Relaxed structures from a DFT study of an O vacancy near the interface of amorphous SiO2 on amorphous InGaZnO4

They can include metastable forms and reference structures, such as a clean host or a free molecule. Learned potentials proposed many of the starting structures, and made any amorphous part.

A reaction's end (Ga20H2In20O149Si35Zn20), relaxed in r2SCAN:
246
Lattice="11 0 0 0 11 0 0 0 26.3236" pbc="T T T"
O 6.885 4.534 0.004
O 4.763 10.281 0.046
Si 9.316 10.059 0.128
O 7.625 9.947 0.191
O 6.72 1.875 0.384
O 9.761 0.532 0.46
O 4.643 3.739 0.55
O 1.539 7.47 0.509
Zn 8.838 2.134 0.604
Zn 0.445 5.773 0.593
Ga 6.284 0.143 0.729
O 2.167 2.502 0.719
O 2.122 10.435 0.798
In 5.388 5.783 0.916
O 9.537 6.008 0.995
O 6.619 7.459 1.156
O 9.988 9.012 1.202
In 8.605 7.546 1.898
Ga 0.918 8.686 1.915
Zn 2.994 3.863 1.977
In 1.906 0.993 2.189
O 9.024 3.214 2.185
O 1.05 4.711 2.198
O 6.063 10.76 2.492
O 4.29 5.391 2.671
Zn 4.615 9.347 2.69
O 2.711 8.431 2.829
Ga 10.67 3.592 2.86
O 5.996 2.83 3.134
O 10.977 7.431 3.096
O 0.747 10.233 3.105
O 0.434 1.994 3.305
O 3.524 10.903 3.321
O 3.126 2.515 3.436
Zn 7.854 2.464 3.494
O 8.158 8.501 3.691
Ga 5.548 4.493 3.771
Zn 3.651 6.973 3.765
O 7.013 5.613 3.921
Zn 0.806 5.853 3.913
Zn 7.41 10.25 3.863
In 5.048 1.184 3.984
O 8.562 0.785 4.225
O 5.141 8.196 4.245
Ga 2.243 9.83 4.152
O 10.349 4.478 4.517
In 10.643 0.578 4.616
In 9.957 8.108 4.787
Zn 6.822 7.377 4.893
O 2.404 6.113 4.964
Ga 2.579 2.18 5.182
O 6.184 10.872 5.287
O 1.76 0.529 5.368
O 4.761 4.576 5.432
In 8.374 4.902 5.389
O 7.3 3.092 5.529
O 2.683 8.962 5.684
O 10.693 9.768 5.677
O 4.302 1.886 5.881
O 8.601 6.93 5.89
Zn 5.015 9.289 5.952
O 0.178 6.972 6.152
O 1.84 3.524 6.271
Zn 10.832 3.532 6.329
Ga 3.157 4.947 6.307
In 7.886 1.165 6.364
O 10.072 1.719 6.368
Ga 1.902 7.497 6.525
Ga 5.636 3.468 6.695
O 6.164 7.906 6.932
In 2.068 10.44 7.238
O 9.429 4.657 7.265
O 8.267 10.248 7.274
O 3.076 6.381 7.461
Ga 9.979 6.482 7.497
Zn 10.118 10.038 7.469
O 6.175 1.827 7.6
O 6.597 4.876 7.607
O 4.269 10.126 7.557
Ga 4.54 0.952 7.658
O 3.983 3.865 7.855
Ga 7.465 8.736 7.926
O 2.754 1.259 8.066
O 1.557 8.589 8.137
Zn 5.521 6.558 8.277
Ga 2.343 2.984 8.409
O 0.385 10.986 8.449
Zn 10.335 1.633 8.464
O 8.461 2.171 8.544
Ga 7.929 4.005 8.632
O 8.785 7.523 8.553
O 0.506 3.218 8.76
O 0.358 6.114 8.789
In 2.275 6.995 9.418
Ga 6.761 1.539 9.523
O 4.336 7.687 9.498
O 5.043 0.726 9.591
O 6.912 9.298 9.609
Ga 10.784 4.641 9.722
Zn 4.735 4.046 9.797
In 4.769 9.657 9.793
O 6.548 3.379 9.935
O 8.94 4.956 9.918
Zn 0.961 9.801 10.072
O 3.021 3.043 10.18
Ga 8.238 6.693 10.204
O 6.436 6.336 10.296
O 3.57 5.562 10.551
O 2.87 10.251 10.791
O 10.339 10.658 10.778
O 7.604 0.905 11.038
In 8.413 9.918 10.955
O 1.401 8.1 11.065
In 3.268 1.24 11.191
Ga 4.87 6.775 11.265
O 0.562 5.044 11.36
O 9.158 7.662 11.437
O 9.694 2.683 11.514
Zn 2.39 4.289 11.525
Ga 10.599 1.103 11.929
O 5.066 2.072 12.019
In 7.599 2.906 11.953
O 4.801 8.557 12.023
O 1.307 1.805 12.06
In 0.189 6.989 12.364
Zn 10.608 3.92 12.687
H 7.299 6.324 12.748
H 7.923 5.92 12.825
In 2.749 9.024 12.751
O 7.559 9.552 12.8
O 4.646 5.798 13.032
O 2.233 6.916 13.348
O 9.915 0.068 13.378
O 3.388 0.81 13.437
Zn 8.49 7.974 13.442
Si 4.904 1.421 13.515
O 2.508 4.241 13.455
O 10.083 5.587 13.62
Ga 5.759 9.235 13.551
O 5.894 0.136 13.711
Zn 7.866 0.276 13.729
O 10.347 8.384 13.732
O 1.319 10.095 13.75
In 6.09 4.18 13.849
Si 3.2 5.695 13.86
In 1.924 2.169 14.124
Si 10.793 9.896 14.143
O 8.243 2.07 14.183
O 10.862 2.749 14.215
O 6.717 7.867 14.44
O 5.046 2.573 14.61
O 4.09 9.169 14.551
Si 9.488 2.575 15.084
Si 9.739 5.513 15.221
O 6.357 5.37 15.449
O 3.468 5.713 15.459
O 8.662 6.69 15.533
O 9.091 4.076 15.581
Si 7.013 6.791 15.638
O 10.345 10.066 15.705
O 2.038 2.129 16.116
O 0.081 5.706 16.087
Si 4.046 9.718 16.096
O 9.796 1.59 16.328
O 5.394 10.587 16.304
O 2.756 10.601 16.482
O 7.914 10.807 16.517
Si 9.518 0.036 16.692
O 4.435 3.766 17.007
Si 3.621 5.144 16.974
O 6.604 7.443 17.052
O 4.163 8.504 17.15
Si 2.47 1.048 17.197
Si 6.515 0.208 17.26
O 6.317 1.812 17.366
O 2.122 4.958 17.584
Si 0.61 5.521 17.598
Si 4.982 2.569 17.92
Si 5.223 7.537 17.891
O 3.809 1.463 18.036
O 4.45 6.128 17.97
O 9.955 10.743 18.213
O 1.316 0.887 18.32
O 0.593 7.004 18.265
O 10.621 4.553 18.456
O 6.453 10.582 18.757
Si 10.927 0.705 19.089
O 10.086 2.078 19.283
O 5.717 8.107 19.338
O 5.392 3.155 19.383
O 2.614 8.122 19.614
Si 10.364 3.592 19.735
Si 1.168 7.393 19.711
Si 5.862 9.631 19.915
O 3.142 4.017 20.414
O 4.341 9.991 20.365
O 0.224 0.048 20.528
O 0.173 8.406 20.488
Si 4.725 3.874 20.647
O 1.357 6.038 20.562
O 0.676 3.523 20.664
O 9.145 4.142 20.683
O 5.267 5.389 20.866
Si 3.332 8.844 20.881
Si 1.796 4.581 21.074
O 6.736 9.773 21.261
Si 0.599 9.722 21.351
O 2.174 9.595 21.721
O 4.048 7.677 21.77
O 4.99 3.015 21.993
Si 5.015 6.42 22.082
Si 8.844 3.966 22.264
O 6.481 6.966 22.44
O 7.565 3.021 22.505
O 1.94 4.708 22.673
O 10.839 9.776 22.755
Si 6.762 10.361 22.787
O 6.088 0.832 22.87
O 8.902 8.023 22.867
Si 6.128 2.432 22.974
O 10.174 3.421 23.001
O 8.539 5.396 23.033
O 8.342 10.591 23.12
Si 7.852 6.87 23.24
O 4.382 5.564 23.337
Si 9.438 9.456 23.438
O 6.087 9.368 23.847
Si 2.928 5.054 23.887
O 5.796 2.901 24.496
Si 10.576 3.417 24.575
O 2.353 6.337 24.713
O 0.749 2.332 24.814
O 2.974 3.69 24.778
O 7.572 6.906 24.849
O 9.7 9.398 25.023
O 3.012 0.918 25.115
O 2.834 9.075 25.067
O 10.906 4.906 25.181
O 9.141 3.138 25.323
Si 2.259 2.36 25.423
In 8.707 5.239 25.629
In 6.174 8.443 25.64
Si 2.742 7.565 25.699
Si 3.163 10.467 25.883
Si 5.952 3.2 26.078
O 4.295 7.266 26.182

A reaction's end (Ga20H2In20O149Si35Zn20), relaxed in r2SCAN:
246
Lattice="11 0 0 0 11 0 0 0 26.3236" pbc="T T T"
O 6.876 4.551 0.014
Si 9.313 10.083 0.101
O 4.746 10.302 0.067
O 7.62 9.971 0.167
O 9.752 0.56 0.421
O 6.716 1.901 0.402
O 1.549 7.487 0.512
Zn 8.845 2.161 0.619
O 4.631 3.765 0.563
Zn 0.453 5.795 0.587
Ga 6.283 0.164 0.72
O 2.16 2.515 0.721
O 2.093 10.436 0.806
In 5.403 5.806 0.939
O 9.549 6.045 0.989
O 6.638 7.482 1.164
O 9.998 9.05 1.177
In 8.634 7.581 1.909
Ga 0.933 8.735 1.895
Zn 3.006 3.89 1.979
In 1.91 1.018 2.195
O 9.055 3.277 2.172
O 1.078 4.754 2.193
O 6.081 10.794 2.486
O 4.319 5.416 2.692
Zn 4.647 9.381 2.691
O 2.739 8.466 2.818
Ga 10.702 3.639 2.863
O 10.983 7.487 3.081
O 0.749 10.253 3.135
O 6.011 2.871 3.157
O 0.439 2.026 3.287
O 3.538 10.941 3.307
O 3.141 2.546 3.434
Zn 7.873 2.535 3.469
O 8.178 8.567 3.675
Ga 5.583 4.537 3.8
Zn 3.684 7.009 3.755
Zn 7.448 10.318 3.846
O 7.05 5.647 3.913
Zn 0.833 5.927 3.912
In 5.061 1.218 3.99
Ga 2.272 9.856 4.133
O 8.576 0.871 4.213
O 5.163 8.233 4.253
O 10.395 4.546 4.511
In 10.662 0.646 4.65
In 9.99 8.202 4.779
O 2.448 6.149 4.947
Zn 6.865 7.418 4.872
Ga 2.591 2.227 5.18
O 6.212 10.911 5.271
O 1.768 0.578 5.366
In 8.444 4.958 5.395
O 4.806 4.624 5.471
O 7.323 3.192 5.558
O 2.662 9.027 5.69
O 8.634 6.967 5.84
O 10.503 9.892 5.753
O 4.304 1.912 5.886
Zn 5.076 9.332 5.944
O 0.233 7.044 6.101
In 7.951 1.265 6.33
O 10.118 1.898 6.308
O 1.887 3.58 6.263
Ga 3.181 4.99 6.301
Zn 10.897 3.687 6.356
Ga 1.938 7.548 6.527
Ga 5.681 3.541 6.736
O 6.258 7.963 6.927
In 2.044 10.509 7.231
O 9.485 4.813 7.338
O 3.061 6.408 7.453
Ga 10.039 6.666 7.495
O 4.293 10.155 7.533
Ga 4.566 0.983 7.638
O 6.192 1.879 7.58
Zn 10.053 9.888 7.646
O 8.155 10.6 7.574
O 6.617 4.916 7.716
O 4.021 3.908 7.905
Ga 7.534 8.879 7.885
O 2.795 1.285 8.12
O 9.241 8.177 8.219
O 1.641 8.651 8.186
Zn 10.395 1.685 8.342
O 0.369 0.033 8.415
Zn 5.695 6.634 8.351
O 8.538 2.278 8.492
Ga 2.422 3.017 8.479
Ga 7.971 4.06 8.702
O 0.587 3.28 8.769
O 0.395 6.203 8.782
Ga 6.918 1.438 9.354
In 2.329 6.989 9.408
O 4.396 7.636 9.499
O 5.119 0.711 9.591
O 6.886 9.05 9.611
Ga 10.794 4.727 9.653
In 4.813 9.624 9.696
Zn 4.864 4.09 9.808
O 6.644 3.268 9.992
O 8.956 4.955 10.024
Zn 1.035 9.739 9.998
O 3.174 3.014 10.254
O 6.344 6.116 10.405
O 3.526 5.545 10.583
O 7.707 0.644 10.829
O 2.962 10.198 10.768
O 10.416 10.457 10.802
In 8.498 9.622 10.854
In 3.408 1.176 11.124
Ga 8.057 6.256 11.068
O 1.494 8.062 11.093
O 9.313 7.591 11.219
O 0.568 4.987 11.325
Ga 4.819 6.717 11.305
O 9.666 2.539 11.51
Zn 2.383 4.244 11.526
Ga 10.616 0.964 11.843
In 7.583 2.507 11.879
O 1.329 1.669 11.983
O 4.772 8.431 12.091
O 5.454 2.067 12.153
In 0.192 6.948 12.296
Zn 10.587 3.845 12.599
H 7.754 6.207 12.678
In 2.739 8.959 12.741
O 7.566 9.337 12.737
H 7.168 4.157 12.775
O 4.58 5.674 13.105
O 3.526 0.852 13.278
O 2.183 6.837 13.389
Zn 8.454 7.74 13.444
O 9.917 10.997 13.362
O 2.465 4.133 13.467
Si 5.062 1.336 13.563
O 10.144 5.512 13.585
Ga 5.765 9.102 13.566
Zn 7.937 0.044 13.688
O 10.321 8.313 13.684
O 1.319 10.059 13.77
O 5.967 10.994 13.752
Si 3.107 5.601 13.898
In 1.87 2.006 14.021
O 8.173 1.966 14
O 10.821 2.653 14.13
In 5.873 4.206 14.059
Si 10.779 9.809 14.122
O 6.685 7.826 14.572
O 4.061 9.14 14.551
O 5.155 2.437 14.719
Si 9.417 2.481 14.935
Si 9.737 5.405 15.159
O 9.006 3.982 15.426
O 3.424 5.611 15.49
O 8.678 6.6 15.503
O 6.348 5.335 15.617
Si 7.043 6.748 15.732
O 10.29 9.976 15.678
O 2.103 1.996 15.995
O 0.05 5.541 16.08
Si 4.028 9.644 16.106
O 9.683 1.511 16.198
O 5.321 10.59 16.309
O 2.713 10.471 16.539
O 7.854 10.722 16.495
Si 9.459 10.968 16.641
O 4.408 3.701 17.026
Si 3.591 5.08 17.019
O 4.235 8.417 17.128
Si 2.451 0.968 17.156
O 6.688 7.363 17.18
Si 6.474 0.151 17.263
O 6.297 1.755 17.413
O 2.093 4.892 17.628
Si 0.572 5.442 17.599
Si 4.946 2.499 17.945
Si 5.253 7.459 17.934
O 3.766 1.398 18.026
O 4.444 6.065 17.991
O 1.245 0.915 18.23
O 0.55 6.944 18.222
O 9.909 10.729 18.165
O 10.578 4.5 18.471
O 6.419 10.495 18.745
Si 10.887 0.684 19.04
O 10.038 2.041 19.285
O 5.33 3.088 19.411
O 5.68 8.043 19.394
O 2.565 8.067 19.579
Si 1.112 7.348 19.673
Si 10.325 3.548 19.756
Si 5.816 9.585 19.927
O 4.284 9.944 20.339
O 3.106 4.015 20.435
O 0.116 8.372 20.435
O 0.232 0.007 20.455
O 1.282 6.001 20.541
O 0.644 3.481 20.678
Si 4.687 3.842 20.668
O 9.105 4.104 20.692
O 5.264 5.347 20.865
Si 3.282 8.787 20.851
Si 1.747 4.563 21.085
Si 0.556 9.683 21.301
O 6.676 9.773 21.273
O 4.001 7.626 21.741
O 2.121 9.527 21.693
O 4.944 2.994 22.02
Si 4.991 6.391 22.07
Si 8.806 3.952 22.276
O 6.445 6.961 22.435
O 7.527 3.008 22.521
O 1.896 4.723 22.681
O 10.783 9.776 22.693
Si 6.715 10.356 22.801
O 6.043 0.825 22.902
O 8.864 8.02 22.856
Si 6.091 2.425 23
O 10.144 3.418 23.008
O 8.504 5.391 23.021
O 8.298 10.588 23.116
Si 7.819 6.863 23.234
O 4.358 5.541 23.325
Si 9.402 9.455 23.416
Si 2.903 5.052 23.888
O 6.046 9.355 23.855
O 5.77 2.908 24.517
Si 10.557 3.429 24.581
O 2.354 6.342 24.719
O 0.726 2.34 24.822
O 2.954 3.687 24.773
O 7.551 6.904 24.843
O 9.694 9.413 24.996
O 2.986 0.919 25.123
O 2.835 9.082 25.074
O 10.897 4.92 25.177
O 9.122 3.162 25.33
Si 2.237 2.364 25.428
In 8.7 5.259 25.645
Si 2.75 7.571 25.704
In 6.173 8.449 25.652
Si 3.148 10.473 25.896
Si 5.939 3.22 26.095
O 4.302 7.272 26.186

A reaction's end (Ga20H2In20O149Si35Zn20), relaxed in r2SCAN:
246
Lattice="11 0 0 0 11 0 0 0 26.3236" pbc="T T T"
O 6.869 4.558 0.016
Si 9.309 10.097 0.116
O 4.723 10.306 0.114
O 7.616 9.988 0.187
O 9.752 0.571 0.444
O 6.696 1.904 0.378
O 1.553 7.482 0.546
Zn 8.815 2.162 0.617
O 4.625 3.776 0.574
Zn 0.46 5.791 0.594
Ga 6.267 0.173 0.744
O 2.142 2.509 0.744
O 2.066 10.434 0.828
In 5.417 5.817 0.961
O 9.562 6.03 1.036
O 6.691 7.465 1.161
O 10.005 9.057 1.18
Ga 0.914 8.755 1.922
Zn 3.005 3.893 1.977
In 8.675 7.585 1.964
In 1.879 1.018 2.221
O 9.05 3.225 2.201
O 1.07 4.743 2.202
O 6.064 10.814 2.511
O 4.308 5.425 2.696
Zn 4.604 9.413 2.705
Ga 10.69 3.626 2.881
O 2.675 8.481 2.86
O 10.924 7.516 3.124
O 6.021 2.87 3.171
O 0.727 10.29 3.159
O 3.497 10.949 3.337
O 0.473 2.052 3.398
O 3.166 2.558 3.445
Zn 7.878 2.505 3.526
Zn 3.648 7.014 3.748
O 8.176 8.578 3.721
Ga 5.572 4.535 3.797
O 7.031 5.665 3.923
Zn 0.789 5.935 3.89
Zn 7.392 10.31 3.917
In 5.034 1.232 4.003
O 5.128 8.234 4.223
Ga 2.231 9.868 4.191
O 8.568 0.832 4.269
O 10.351 4.572 4.493
In 10.65 0.608 4.705
O 2.394 6.167 4.941
Zn 6.817 7.439 4.878
In 9.956 8.198 4.874
Ga 2.577 2.239 5.169
O 6.11 10.903 5.291
O 1.794 0.587 5.426
In 8.393 5.003 5.411
O 4.776 4.615 5.453
O 7.305 3.17 5.583
O 2.709 9.014 5.727
O 10.792 9.807 5.792
O 4.283 1.933 5.938
O 8.56 7.034 5.942
Zn 4.98 9.315 5.957
O 0.174 7.004 6.192
O 10.113 1.878 6.332
O 1.885 3.579 6.276
Zn 10.885 3.673 6.299
Ga 3.165 5.017 6.278
In 7.925 1.262 6.398
Ga 1.887 7.549 6.533
Ga 5.64 3.511 6.728
O 6.182 7.941 6.903
O 8.316 10.358 7.115
O 9.479 4.766 7.234
In 2.043 10.502 7.273
O 3.032 6.416 7.444
O 6.63 4.931 7.617
Ga 10.046 6.583 7.64
O 4.27 10.166 7.602
Ga 4.565 0.977 7.668
O 6.168 1.855 7.66
Ga 7.548 8.827 7.744
Zn 10.124 9.808 7.651
O 4.01 3.935 7.891
O 1.586 8.627 8.198
O 2.81 1.277 8.274
Zn 10.377 1.675 8.345
Ga 2.404 3.061 8.414
Zn 5.728 6.597 8.353
O 9.215 8.115 8.426
O 0.367 0.029 8.465
O 8.483 2.181 8.507
Ga 7.989 4.024 8.563
O 0.58 3.24 8.706
O 0.442 6.114 8.848
In 2.361 6.967 9.42
O 6.92 9.31 9.433
O 4.441 7.617 9.471
Ga 6.832 1.546 9.587
O 5.091 0.724 9.75
Ga 10.844 4.602 9.724
O 9.03 5.018 9.729
In 4.832 9.607 9.744
Zn 4.8 4.126 9.798
O 6.577 3.401 9.901
Zn 0.933 9.622 9.968
O 3.092 3.079 10.244
O 6.474 6.283 10.495
O 3.605 5.576 10.628
In 8.527 8.965 10.69
O 2.864 10.072 10.671
O 10.187 10.218 10.668
In 3.089 1.107 10.797
O 7.701 1.034 11.131
O 1.404 7.988 11.098
O 9.886 2.606 11.257
Ga 8.024 5.569 11.265
Ga 4.906 6.753 11.341
O 0.663 4.936 11.358
Ga 10.42 0.852 11.562
Zn 2.526 4.284 11.636
O 9.065 7.114 11.662
O 1.211 1.31 11.824
In 7.796 3.05 11.914
O 4.771 8.537 11.998
In 0.197 6.833 12.364
O 7.55 9.332 12.545
O 5.718 2.766 12.65
Zn 10.77 3.719 12.608
In 2.719 8.994 12.662
O 3.632 1.073 12.873
Zn 7.89 0.276 12.984
O 9.911 0.018 13.225
O 4.619 5.924 13.192
O 5.98 0.121 13.496
Si 5.09 1.484 13.511
O 2.631 4.319 13.531
O 2.153 7.026 13.466
Zn 8.503 7.892 13.521
Ga 5.807 9.207 13.454
H 7.498 4.656 13.625
O 10.269 5.402 13.643
O 10.398 8.368 13.611
O 1.327 10.188 13.808
In 1.751 1.392 13.896
O 8.298 2.091 13.884
Si 3.125 5.824 13.933
O 10.94 2.551 14.101
Si 10.738 9.879 14.058
H 7.57 4.359 14.312
In 5.28 4.104 14.377
O 6.714 7.842 14.459
O 4.106 9.271 14.459
O 4.873 2.184 14.94
Si 9.518 2.448 14.898
Si 9.793 5.377 15.189
O 8.62 6.516 15.373
O 9.202 3.92 15.545
O 3.422 5.793 15.542
O 6.193 5.385 15.627
O 10.221 9.97 15.599
Si 6.993 6.746 15.65
O 2.068 1.876 15.814
Si 4.095 9.687 16.048
O 0.042 5.698 16.145
O 9.717 1.466 16.157
O 5.389 10.62 16.271
O 2.763 10.459 16.523
Si 9.462 10.951 16.638
O 7.868 10.733 16.652
O 4.383 3.816 16.962
O 4.288 8.422 17.024
Si 2.468 0.98 17.064
Si 3.584 5.218 17.059
O 6.729 7.406 17.105
Si 6.469 0.234 17.285
O 6.3 1.849 17.373
O 2.098 5.008 17.671
Si 0.557 5.515 17.654
O 3.765 1.481 17.914
Si 4.933 2.586 17.87
Si 5.311 7.524 17.892
O 4.482 6.142 18.041
O 10.028 10.695 18.125
O 1.296 0.98 18.174
O 0.483 6.993 18.317
O 10.601 4.503 18.483
O 6.306 10.661 18.797
Si 10.962 0.687 19
O 10.082 2.025 19.261
O 5.276 3.174 19.345
O 5.726 8.146 19.334
O 2.522 8.076 19.641
Si 10.348 3.53 19.753
Si 1.06 7.377 19.762
Si 5.779 9.664 19.94
O 0.347 0.027 20.416
O 4.24 9.953 20.372
O 3.106 4.117 20.455
O 0.078 8.409 20.525
Si 4.685 3.893 20.648
O 1.215 6.025 20.625
O 0.661 3.479 20.689
O 9.113 4.065 20.68
O 5.309 5.373 20.883
Si 3.26 8.79 20.904
Si 1.729 4.587 21.125
Si 0.562 9.734 21.34
O 6.637 9.815 21.294
O 4.012 7.627 21.759
O 2.11 9.513 21.778
O 4.95 3.003 21.973
Si 5.006 6.4 22.096
Si 8.807 3.961 22.267
O 7.518 3.033 22.531
O 6.446 6.994 22.478
O 1.884 4.712 22.722
O 10.743 9.909 22.697
Si 6.677 10.383 22.828
O 6.008 0.854 22.927
O 8.872 8.066 22.852
Si 6.074 2.455 22.993
O 10.135 3.426 23.017
O 8.526 5.425 22.961
O 8.256 10.621 23.149
Si 7.849 6.885 23.227
O 4.356 5.532 23.332
Si 9.384 9.508 23.424
Si 2.907 5.045 23.915
O 6.015 9.382 23.888
O 5.743 2.953 24.504
Si 10.546 3.444 24.589
O 0.712 2.353 24.838
O 2.952 3.678 24.799
O 2.374 6.333 24.759
O 7.6 6.914 24.841
O 9.684 9.44 25.002
O 2.966 0.913 25.146
O 2.827 9.078 25.103
O 10.888 4.936 25.183
O 9.113 3.182 25.344
Si 2.222 2.36 25.448
In 8.702 5.277 25.685
Si 2.756 7.57 25.74
In 6.205 8.449 25.669
Si 3.131 10.47 25.925
Si 5.924 3.234 26.088
O 4.314 7.289 26.221

A reaction's end (Ga20H2In20O149Si35Zn20), relaxed in r2SCAN:
246
Lattice="11 0 0 0 11 0 0 0 26.3236" pbc="T T T"
O 6.868 4.561 0.004
Si 9.305 10.094 0.107
O 4.736 10.31 0.079
O 7.613 9.982 0.177
O 9.745 0.571 0.424
O 6.707 1.912 0.396
O 1.547 7.495 0.517
Zn 8.837 2.173 0.622
O 4.626 3.775 0.563
Zn 0.45 5.805 0.59
Ga 6.274 0.176 0.725
O 2.155 2.521 0.726
O 2.083 10.442 0.811
In 5.402 5.814 0.943
O 9.547 6.053 0.995
O 6.639 7.488 1.167
O 9.996 9.062 1.181
In 8.634 7.591 1.915
Ga 0.931 8.749 1.898
Zn 3.005 3.899 1.98
In 1.905 1.027 2.201
O 9.052 3.287 2.175
O 1.077 4.764 2.195
O 6.076 10.81 2.492
O 4.317 5.427 2.695
Zn 4.641 9.395 2.693
O 2.735 8.478 2.823
Ga 10.699 3.651 2.866
O 10.98 7.5 3.085
O 0.746 10.266 3.14
O 6.01 2.884 3.161
O 0.436 2.038 3.294
O 3.533 10.952 3.312
O 3.141 2.558 3.438
Zn 7.871 2.547 3.474
O 8.177 8.581 3.678
Ga 5.582 4.549 3.805
Zn 3.682 7.021 3.758
O 7.049 5.66 3.913
Zn 0.833 5.939 3.912
Zn 7.444 10.332 3.851
In 5.057 1.231 3.993
Ga 2.268 9.867 4.139
O 8.573 0.884 4.218
O 5.161 8.247 4.254
O 10.394 4.561 4.511
In 10.658 0.659 4.658
In 9.986 8.212 4.787
O 2.445 6.162 4.949
Zn 6.862 7.432 4.873
Ga 2.591 2.241 5.183
O 6.208 10.925 5.276
O 1.768 0.593 5.373
In 8.445 4.975 5.395
O 4.807 4.641 5.476
O 7.32 3.21 5.564
O 2.662 9.038 5.695
O 8.626 6.984 5.843
O 10.509 9.901 5.756
O 4.304 1.926 5.891
Zn 5.072 9.343 5.947
O 0.226 7.053 6.11
In 7.942 1.281 6.335
O 10.109 1.92 6.306
O 1.887 3.593 6.266
Ga 3.18 5.005 6.305
Zn 10.898 3.706 6.361
Ga 1.93 7.562 6.532
Ga 5.682 3.56 6.744
O 6.257 7.977 6.928
In 2.057 10.526 7.235
O 9.479 4.826 7.337
O 3.048 6.419 7.459
Ga 10.041 6.674 7.513
O 4.295 10.174 7.534
Ga 4.577 1 7.641
O 6.196 1.901 7.595
O 8.166 10.611 7.565
O 6.615 4.931 7.732
Zn 10.061 9.899 7.651
O 4.02 3.922 7.907
Ga 7.538 8.896 7.875
O 2.809 1.3 8.142
O 9.241 8.19 8.228
O 1.638 8.666 8.189
Zn 10.394 1.701 8.327
O 0.378 0.056 8.402
Zn 5.713 6.654 8.37
O 8.539 2.287 8.511
Ga 2.418 3.035 8.483
Ga 7.977 4.074 8.706
O 0.582 3.293 8.76
O 0.393 6.212 8.797
Ga 6.926 1.458 9.387
In 2.33 7.001 9.415
O 4.397 7.652 9.496
O 5.135 0.718 9.595
O 6.882 9.078 9.598
Ga 10.802 4.729 9.675
In 4.809 9.636 9.699
Zn 4.862 4.116 9.803
O 6.642 3.291 10.005
O 8.962 4.972 10.019
Zn 1.03 9.752 9.98
O 3.161 3.041 10.261
O 6.36 6.157 10.423
O 3.551 5.566 10.579
O 2.949 10.217 10.746
O 10.377 10.451 10.742
O 7.725 0.675 10.877
In 8.479 9.604 10.855
In 3.417 1.196 11.09
Ga 8.071 6.241 11.099
O 1.494 8.096 11.099
O 0.606 4.994 11.32
Ga 4.827 6.748 11.316
O 9.317 7.588 11.253
O 9.674 2.603 11.523
Zn 2.446 4.271 11.576
Ga 10.54 0.98 11.746
In 7.58 2.568 11.905
O 1.29 1.585 11.954
O 5.419 2.057 12.143
O 4.771 8.479 12.076
In 0.217 6.944 12.295
Zn 10.761 3.804 12.652
H 7.789 6.165 12.704
In 2.74 9.03 12.737
O 7.568 9.312 12.744
H 7.077 4.166 12.79
O 4.572 5.766 13.12
O 3.534 0.737 13.223
O 9.891 10.998 13.306
O 2.182 6.966 13.426
Si 5.039 1.306 13.545
O 2.431 4.262 13.476
Zn 8.476 7.734 13.457
Zn 7.917 0.063 13.625
O 10.208 5.5 13.578
Ga 5.759 9.096 13.572
O 10.367 8.337 13.679
O 1.293 10.195 13.832
O 5.969 10.983 13.751
Si 3.082 5.694 13.908
In 1.699 1.479 14.027
O 8.16 1.973 13.997
O 10.832 2.572 14.15
In 5.746 4.2 14.066
Si 10.733 9.843 14.118
O 6.656 7.821 14.584
O 4.039 9.148 14.558
O 5.107 2.398 14.708
Si 9.408 2.476 14.932
Si 9.759 5.409 15.136
O 9.036 3.988 15.404
O 8.678 6.606 15.43
O 3.436 5.692 15.503
O 6.37 5.3 15.595
Si 7.041 6.723 15.712
O 10.235 10.009 15.663
O 2.095 1.87 15.938
O 0.041 5.575 16.091
Si 4.028 9.617 16.125
O 9.635 1.525 16.219
O 5.288 10.606 16.316
O 7.819 10.721 16.523
O 2.7 10.398 16.608
Si 9.414 10.984 16.657
O 4.37 3.708 16.987
Si 3.584 5.108 17.013
O 4.288 8.383 17.12
Si 2.439 0.921 17.168
O 6.726 7.305 17.186
Si 6.44 0.167 17.272
O 6.268 1.772 17.403
O 2.088 4.923 17.627
Si 0.561 5.456 17.606
Si 4.913 2.518 17.923
Si 5.295 7.429 17.942
O 3.742 1.407 18.019
O 4.464 6.046 18.011
O 1.23 0.912 18.239
O 0.52 6.952 18.241
O 9.895 10.729 18.169
O 10.579 4.495 18.47
O 6.387 10.519 18.757
Si 10.871 0.683 19.047
O 10.026 2.042 19.289
O 5.296 3.117 19.384
O 5.712 8.04 19.393
O 2.543 8.056 19.588
Si 1.085 7.351 19.69
Si 10.322 3.549 19.758
Si 5.809 9.583 19.931
O 4.272 9.926 20.332
O 3.097 4.052 20.445
O 0.216 0.012 20.465
O 0.097 8.382 20.451
O 1.242 6.005 20.563
O 0.641 3.477 20.681
Si 4.677 3.86 20.659
O 9.104 4.112 20.693
O 5.274 5.355 20.869
Si 3.267 8.779 20.854
Si 1.729 4.571 21.098
Si 0.546 9.691 21.313
O 6.663 9.776 21.28
O 3.99 7.621 21.743
O 2.113 9.53 21.697
O 4.941 2.998 22.001
Si 4.986 6.393 22.075
Si 8.801 3.964 22.277
O 7.519 3.023 22.522
O 6.433 6.974 22.451
O 1.878 4.724 22.694
O 10.78 9.788 22.709
Si 6.708 10.367 22.804
O 6.037 0.836 22.896
O 8.855 8.034 22.856
Si 6.082 2.436 22.993
O 10.137 3.428 23.011
O 8.5 5.405 23.016
O 8.292 10.6 23.114
Si 7.815 6.874 23.237
O 4.348 5.537 23.323
Si 9.393 9.467 23.421
Si 2.894 5.055 23.893
O 6.042 9.373 23.866
O 5.755 2.916 24.511
Si 10.551 3.439 24.583
O 2.353 6.348 24.726
O 0.718 2.348 24.826
O 2.948 3.691 24.779
O 7.555 6.916 24.848
O 9.678 9.422 25.001
O 2.976 0.923 25.128
O 2.831 9.088 25.079
O 10.893 4.928 25.18
O 9.115 3.173 25.333
Si 2.229 2.369 25.433
In 8.697 5.27 25.651
Si 2.748 7.577 25.709
In 6.173 8.458 25.658
Si 3.14 10.478 25.902
Si 5.93 3.23 26.088
O 4.301 7.281 26.19
